Relaxed structures: P4/nmm BiOCl(001) on F-43m InP(100)

5 cells of BiOCl(001) on 4 of InP(100), with [2-10] along [01-1]; the film is strained by −4.4% and −4.4% in the plane and +6.3% along its normal. The learned potential PET-MAD placed the film on the substrate, for up to three pairs of terminations. DFT then relaxed up to 6 Å on each side of the interface, with the rest of the substrate held and the rest of the film rigid, and the same atoms of each slab alone.

The interface (30 Bi, 30 Cl, 32 In, 30 O and 32 P atoms), relaxed in r2SCAN+rVV10:
154
Lattice="0 8.3241 0 -8.3241 0 0 0 0 60.48" pbc="T T F"
In -0.001 0.005 7.559
In -4.163 4.167 7.559
P -4.161 1.784 7.764
P 0.001 2.387 7.766
P -8.323 5.946 7.764
P -4.161 6.549 7.766
In -6.242 2.08 9.319
In -2.084 2.08 9.32
In -6.247 6.242 9.32
In -2.08 6.242 9.319
P -6.236 4.16 10.807
P -2.088 4.161 10.807
P -6.25 8.323 10.807
P -2.074 8.322 10.807
In -4.162 0 12.271
In 0 0 12.271
In -4.162 4.162 12.271
In 0 4.162 12.271
P -4.162 2.081 13.742
P 0 2.081 13.742
P -4.162 6.243 13.742
P 0 6.243 13.742
In -6.243 2.081 15.214
In -2.081 2.081 15.214
In -6.243 6.243 15.214
In -2.081 6.243 15.214
P -6.243 0 16.685
P -2.081 0 16.685
P -6.243 4.162 16.685
P -2.081 4.162 16.685
In -4.162 0 18.157
In 0 0 18.157
In -4.162 4.162 18.157
In 0 4.162 18.157
P -4.162 2.081 19.628
P 0 2.081 19.628
P -4.162 6.243 19.628
P 0 6.243 19.628
In -6.243 2.081 21.1
In -2.081 2.081 21.1
In -6.243 6.243 21.1
In -2.081 6.243 21.1
P -6.243 0 22.571
P -2.081 0 22.571
P -6.243 4.162 22.571
P -2.081 4.162 22.571
In -4.162 0 24.043
In 0 0 24.043
In -4.162 4.162 24.043
In 0 4.162 24.043
P -4.151 2.077 25.512
P -0.01 2.085 25.512
P -4.155 6.249 25.519
P -0.007 6.236 25.519
In -6.243 2.082 26.978
In -2.08 2.081 27.018
In -6.244 6.243 26.998
In -2.08 6.241 27.025
P -6.533 0.012 28.543
P -5.953 4.152 28.545
P -1.756 0.001 28.586
P -2.405 4.158 28.589
In -4.147 0.036 28.857
In -0.014 4.125 28.862
Cl -3.748 1.25 31.849
Cl -0.353 2.899 31.845
Cl -5.36 4.596 31.948
Cl -2.048 6.237 31.895
Cl -7.062 7.876 31.951
Bi -1.213 0.395 33.343
Bi -2.886 3.754 33.341
Bi -6.21 2.075 33.351
Bi -7.87 5.41 33.364
Bi -4.553 7.062 33.364
O -2.049 2.075 34.648
O -5.38 0.415 34.67
O -7.88 1.243 34.657
O -4.543 2.907 34.657
O -7.042 3.732 34.67
O -1.22 4.571 34.664
O -3.709 5.404 34.667
O -6.212 6.237 34.68
O -0.388 7.068 34.667
O -2.88 7.902 34.664
Bi -3.708 1.245 35.968
Bi -0.391 2.904 35.968
Bi -5.378 4.566 35.98
Bi -2.049 6.237 35.979
Bi -7.044 7.908 35.98
Cl -1.217 0.41 37.397
Cl -6.212 2.075 37.397
Cl -2.882 3.74 37.397
Cl -7.876 5.404 37.397
Cl -4.547 7.069 37.397
Cl -3.714 1.244 39.734
Cl -0.385 2.909 39.734
Cl -5.379 4.574 39.734
Cl -2.049 6.239 39.734
Cl -7.044 7.904 39.734
Bi -1.22 0.413 41.155
Bi -6.215 2.078 41.155
Bi -2.885 3.742 41.155
Bi -7.88 5.407 41.155
Bi -4.55 7.072 41.155
O -5.382 0.412 42.473
O -7.88 1.244 42.473
O -2.053 2.077 42.473
O -4.551 2.909 42.473
O -7.047 3.741 42.473
O -1.221 4.574 42.473
O -3.717 5.406 42.473
O -6.215 6.239 42.473
O -0.388 7.071 42.473
O -2.886 7.904 42.473
Bi -3.715 1.245 43.791
Bi -0.385 2.91 43.791
Bi -5.38 4.575 43.791
Bi -2.05 6.24 43.791
Bi -7.044 7.904 43.791
Cl -1.217 0.41 45.214
Cl -6.212 2.075 45.214
Cl -2.882 3.74 45.214
Cl -7.876 5.404 45.214
Cl -4.547 7.069 45.214
Cl -3.714 1.244 47.551
Cl -0.385 2.909 47.551
Cl -5.379 4.574 47.551
Cl -2.049 6.239 47.551
Cl -7.044 7.904 47.551
Bi -1.221 0.417 48.979
Bi -6.216 2.081 48.979
Bi -2.886 3.746 48.979
Bi -7.88 5.411 48.979
Bi -4.551 7.076 48.979
O -5.383 0.415 50.29
O -7.88 1.247 50.291
O -2.053 2.079 50.29
O -4.551 2.912 50.291
O -7.048 3.744 50.29
O -1.221 4.577 50.291
O -3.718 5.409 50.29
O -6.216 6.242 50.291
O -0.389 7.074 50.29
O -2.886 7.906 50.291
Bi -3.718 1.247 51.605
Bi -0.388 2.912 51.605
Bi -5.382 4.576 51.605
Bi -2.053 6.241 51.605
Bi -7.047 7.906 51.605
Cl -1.218 0.414 53.065
Cl -6.213 2.079 53.065
Cl -2.883 3.744 53.065
Cl -7.878 5.408 53.065
Cl -4.548 7.073 53.065

The strained slab of P4/nmm BiOCl(001) alone (30 Bi, 30 Cl and 30 O atoms), relaxed in r2SCAN+rVV10:
90
Lattice="0 8.3241 0 -8.3241 0 0 0 0 34.56" pbc="T T F"
Cl -3.711 1.241 6.694
Cl -0.382 2.906 6.694
Cl -5.376 4.571 6.694
Cl -2.046 6.236 6.694
Cl -7.04 7.901 6.694
Bi -1.213 0.408 8.152
Bi -6.208 2.073 8.152
Bi -2.878 3.738 8.152
Bi -7.872 5.403 8.152
Bi -4.543 7.067 8.152
O -5.375 0.408 9.463
O -7.872 1.24 9.463
O -2.046 2.073 9.463
O -4.543 2.905 9.463
O -7.04 3.737 9.462
O -1.213 4.57 9.463
O -3.71 5.402 9.463
O -6.207 6.235 9.463
O -0.38 7.067 9.462
O -2.878 7.9 9.463
Bi -3.711 1.24 10.775
Bi -0.381 2.905 10.775
Bi -5.375 4.57 10.775
Bi -2.046 6.235 10.775
Bi -7.04 7.9 10.775
Cl -1.213 0.408 12.204
Cl -6.207 2.072 12.204
Cl -2.878 3.737 12.204
Cl -7.872 5.402 12.204
Cl -4.543 7.067 12.204
Cl -3.71 1.242 14.541
Cl -0.38 2.907 14.541
Cl -5.375 4.572 14.541
Cl -2.045 6.237 14.541
Cl -7.04 7.901 14.541
Bi -1.216 0.41 15.962
Bi -6.211 2.075 15.962
Bi -2.881 3.74 15.962
Bi -7.875 5.405 15.962
Bi -4.546 7.07 15.962
O -5.378 0.409 17.28
O -7.876 1.242 17.28
O -2.049 2.074 17.28
O -4.546 2.907 17.28
O -7.043 3.739 17.28
O -1.217 4.572 17.28
O -3.713 5.404 17.28
O -6.211 6.236 17.28
O -0.384 7.069 17.28
O -2.882 7.901 17.28
Bi -3.711 1.243 18.598
Bi -0.381 2.908 18.598
Bi -5.375 4.572 18.598
Bi -2.046 6.237 18.598
Bi -7.04 7.902 18.598
Cl -1.213 0.408 20.021
Cl -6.207 2.072 20.021
Cl -2.878 3.737 20.021
Cl -7.872 5.402 20.021
Cl -4.543 7.067 20.021
Cl -3.71 1.242 22.358
Cl -0.38 2.907 22.358
Cl -5.375 4.572 22.358
Cl -2.045 6.237 22.358
Cl -7.04 7.901 22.358
Bi -1.217 0.414 23.786
Bi -6.212 2.079 23.786
Bi -2.882 3.744 23.786
Bi -7.876 5.409 23.786
Bi -4.547 7.073 23.786
O -5.379 0.412 25.097
O -7.876 1.245 25.098
O -2.049 2.077 25.097
O -4.547 2.909 25.098
O -7.044 3.742 25.097
O -1.217 4.574 25.098
O -3.714 5.407 25.097
O -6.212 6.239 25.098
O -0.385 7.072 25.097
O -2.882 7.904 25.098
Bi -3.714 1.244 26.412
Bi -0.384 2.909 26.412
Bi -5.378 4.574 26.412
Bi -2.049 6.239 26.412
Bi -7.043 7.904 26.412
Cl -1.214 0.411 27.872
Cl -6.209 2.076 27.872
Cl -2.879 3.741 27.872
Cl -7.873 5.406 27.872
Cl -4.544 7.071 27.872

The interface (30 Bi, 30 Cl, 32 In, 30 O and 32 P atoms), relaxed in r2SCAN+rVV10:
154
Lattice="0 8.3241 0 -8.3241 0 0 0 0 60.48" pbc="T T F"
P -4.158 2.026 6.737
P -8.32 6.188 6.737
In -5.768 2.087 8.559
In -2.56 2.091 8.57
In -1.606 6.25 8.559
In -6.722 6.253 8.57
P -6.248 0.008 9.971
P -2.081 0.005 9.968
P -6.243 4.167 9.968
P -2.086 4.17 9.971
In -0.003 0.025 11.466
In -0.002 4.137 11.462
In -4.165 4.187 11.466
In -4.164 8.3 11.462
P -4.162 2.081 12.93
P 0 2.081 12.93
P -4.162 6.243 12.93
P 0 6.243 12.93
In -6.243 2.081 14.402
In -2.081 2.081 14.402
In -6.243 6.243 14.402
In -2.081 6.243 14.402
P -6.243 0 15.874
P -2.081 0 15.874
P -6.243 4.162 15.874
P -2.081 4.162 15.874
In -4.162 0 17.345
In 0 0 17.345
In -4.162 4.162 17.345
In 0 4.162 17.345
P -4.162 2.081 18.817
P 0 2.081 18.817
P -4.162 6.243 18.817
P 0 6.243 18.817
In -6.243 2.081 20.288
In -2.081 2.081 20.288
In -6.243 6.243 20.288
In -2.081 6.243 20.288
P -6.243 0 21.76
P -2.081 0 21.76
P -6.243 4.162 21.76
P -2.081 4.162 21.76
In -4.162 0 23.231
In 0 0 23.231
In -4.162 4.162 23.231
In 0 4.162 23.231
P -4.162 2.081 24.703
P 0 2.081 24.703
P -4.162 6.243 24.703
P 0 6.243 24.703
In -6.237 1.971 26.077
In -6.254 6.112 26.076
In -2.108 2.206 26.296
In -2.047 6.324 26.301
P -5.917 4.035 27.443
P -6.531 8.19 27.409
P -2.425 0.132 27.949
P -1.586 4.256 27.855
In -3.819 4.747 28.789
In -0.128 0.6 28.938
In -4.985 8.302 29.391
In -6.873 4.071 29.751
P -6.82 1.603 30.602
P -5.138 5.941 30.562
Cl -4.185 0.511 32.771
Cl -0.971 2.176 32.795
Cl -2.5 5.473 32.791
Cl -7.596 7.112 32.787
Cl -5.879 3.801 32.935
Bi -6.735 1.319 34.214
Bi -5.05 6.31 34.223
Bi -3.376 2.984 34.277
Bi -0.081 4.654 34.28
Bi -1.727 7.976 34.268
O -5.89 7.977 35.533
O -0.067 0.484 35.556
O -2.559 1.322 35.571
O -5.063 2.144 35.552
O -7.561 2.971 35.562
O -1.73 3.819 35.589
O -4.222 4.662 35.567
O -6.72 5.486 35.554
O -0.898 6.312 35.573
O -3.39 7.149 35.555
Bi -4.237 0.487 36.862
Bi -0.888 2.146 36.89
Bi -5.892 3.813 36.86
Bi -2.571 5.488 36.894
Bi -7.544 7.148 36.865
Cl -6.724 1.319 38.299
Cl -3.394 2.984 38.299
Cl -0.064 4.649 38.299
Cl -5.059 6.314 38.299
Cl -1.729 7.979 38.299
Cl -4.226 0.489 40.637
Cl -0.897 2.154 40.637
Cl -5.891 3.818 40.637
Cl -2.561 5.483 40.637
Cl -7.556 7.148 40.637
Bi -6.727 1.322 42.058
Bi -3.397 2.987 42.058
Bi -0.067 4.652 42.058
Bi -5.062 6.316 42.058
Bi -1.732 7.981 42.058
O -0.068 0.489 43.376
O -2.565 1.321 43.376
O -5.063 2.154 43.376
O -7.559 2.986 43.376
O -1.733 3.818 43.376
O -4.229 4.651 43.376
O -6.727 5.483 43.376
O -0.9 6.316 43.376
O -3.398 7.148 43.376
O -5.894 7.98 43.376
Bi -4.227 0.49 44.693
Bi -0.897 2.154 44.693
Bi -5.892 3.819 44.693
Bi -2.562 5.484 44.693
Bi -7.556 7.149 44.693
Cl -6.724 1.319 46.116
Cl -3.394 2.984 46.116
Cl -0.064 4.649 46.116
Cl -5.059 6.314 46.116
Cl -1.729 7.979 46.116
Cl -4.226 0.489 48.454
Cl -0.897 2.154 48.454
Cl -5.891 3.818 48.454
Cl -2.561 5.483 48.454
Cl -7.556 7.148 48.454
Bi -6.728 1.326 49.882
Bi -3.398 2.99 49.882
Bi -0.069 4.655 49.882
Bi -5.063 6.32 49.882
Bi -1.733 7.985 49.882
O -0.069 0.491 51.193
O -2.565 1.324 51.193
O -5.063 2.156 51.193
O -7.56 2.989 51.193
O -1.733 3.821 51.193
O -4.23 4.654 51.193
O -6.728 5.486 51.193
O -0.901 6.318 51.193
O -3.398 7.151 51.193
O -5.895 7.983 51.193
Bi -4.23 0.491 52.508
Bi -0.9 2.156 52.508
Bi -5.895 3.821 52.508
Bi -2.565 5.486 52.508
Bi -7.559 7.15 52.508
Cl -6.725 1.323 53.967
Cl -3.395 2.988 53.967
Cl -0.066 4.653 53.967
Cl -5.06 6.317 53.967
Cl -1.73 7.982 53.967
